Relaxed crystal structures

Cs3Co2F9 (C2/c), relaxed in r2SCAN+U:
{"group": "C2/c", "cell": {"a": 11.609, "b": 10.949, "c": 7.966, "beta": 94.43}, "sites": [["Cs", "4e", 0, 0.0874, 0.25], ["Cs", "8f", 0.1721, 0.4239, 0.0945], ["Co", "8f", 0.0969, 0.2516, 0.653], ["F", "4e", 0, 0.6116, 0.25], ["F", "8f", 0.0655, 0.1826, 0.8812], ["F", "8f", 0.0751, 0.3208, 0.4441], ["F", "8f", 0.1596, 0.1022, 0.5867], ["F", "8f", 0.2298, 0.3173, 0.7543]]}

BaZnCoF7 (P21/c), relaxed in r2SCAN+U:
{"group": "P2_1/c", "cell": {"a": 5.594, "b": 9.846, "c": 9.465, "beta": 93.01}, "sites": [["Ba", "4e", 0.2354, 0.1866, -0.0005], ["Zn", "4e", 0.1973, 0.6, 0.8104], ["Co", "4e", 0.3046, 0.6123, 0.19], ["F", "4e", 0.0223, 0.7103, 0.2504], ["F", "4e", 0.1165, 0.5415, 0.6212], ["F", "4e", 0.1326, 0.0495, 0.6287], ["F", "4e", 0.2426, 0.691, 0.0082], ["F", "4e", 0.3863, 0.5436, 0.3646], ["F", "4e", 0.3885, 0.0566, 0.3785], ["F", "4e", 0.4771, 0.7199, 0.7509]]}

BaZnCoF7 (P21/c), relaxed in r2SCAN+U:
{"group": "P2_1/c", "cell": {"a": 5.479, "b": 10.879, "c": 8.898, "beta": 95.32}, "sites": [["Ba", "4e", 0.2155, 0.1687, 0.54], ["Zn", "4e", 0.8231, 0.061, 0.8782], ["Co", "4e", 0.3143, 0.8795, 0.7387], ["F", "4e", 0.1458, 0.0947, 1.0042], ["F", "4e", 0.0138, 0.9816, 0.7156], ["F", "4e", 0.3331, 0.8534, 0.9443], ["F", "4e", 0.5047, 0.0318, 0.7595], ["F", "4e", 0.1121, 0.7304, 0.7107], ["F", "4e", 0.6065, 0.788, 0.7206], ["F", "4e", 0.2955, 0.9039, 0.529]]}

Ag3CoF6 (P21/c), relaxed in r2SCAN+U:
{"group": "P2_1/c", "cell": {"a": 5.738, "b": 6.019, "c": 9.351, "beta": 122.15}, "sites": [["Ag", "2a", 0, 0, 0], ["Ag", "4e", 0.2105, 0.0744, 0.7453], ["Co", "2d", 0.5, 0, 0.5], ["F", "4e", 0.1661, 0.1605, 0.4464], ["F", "4e", 0.2959, 0.7355, 0.436], ["F", "4e", 0.4027, 0.0499, 0.2685]]}

ZnCoF6 (R-3), relaxed in r2SCAN+U:
{"group": "R-3", "cell": {"a": 4.887, "c": 13.047}, "sites": [["Zn", "3a", 0, 0, 0], ["Co", "3b", 0, 0, 0.5], ["F", "18f", 0.0201, 0.3097, 0.5787]]}
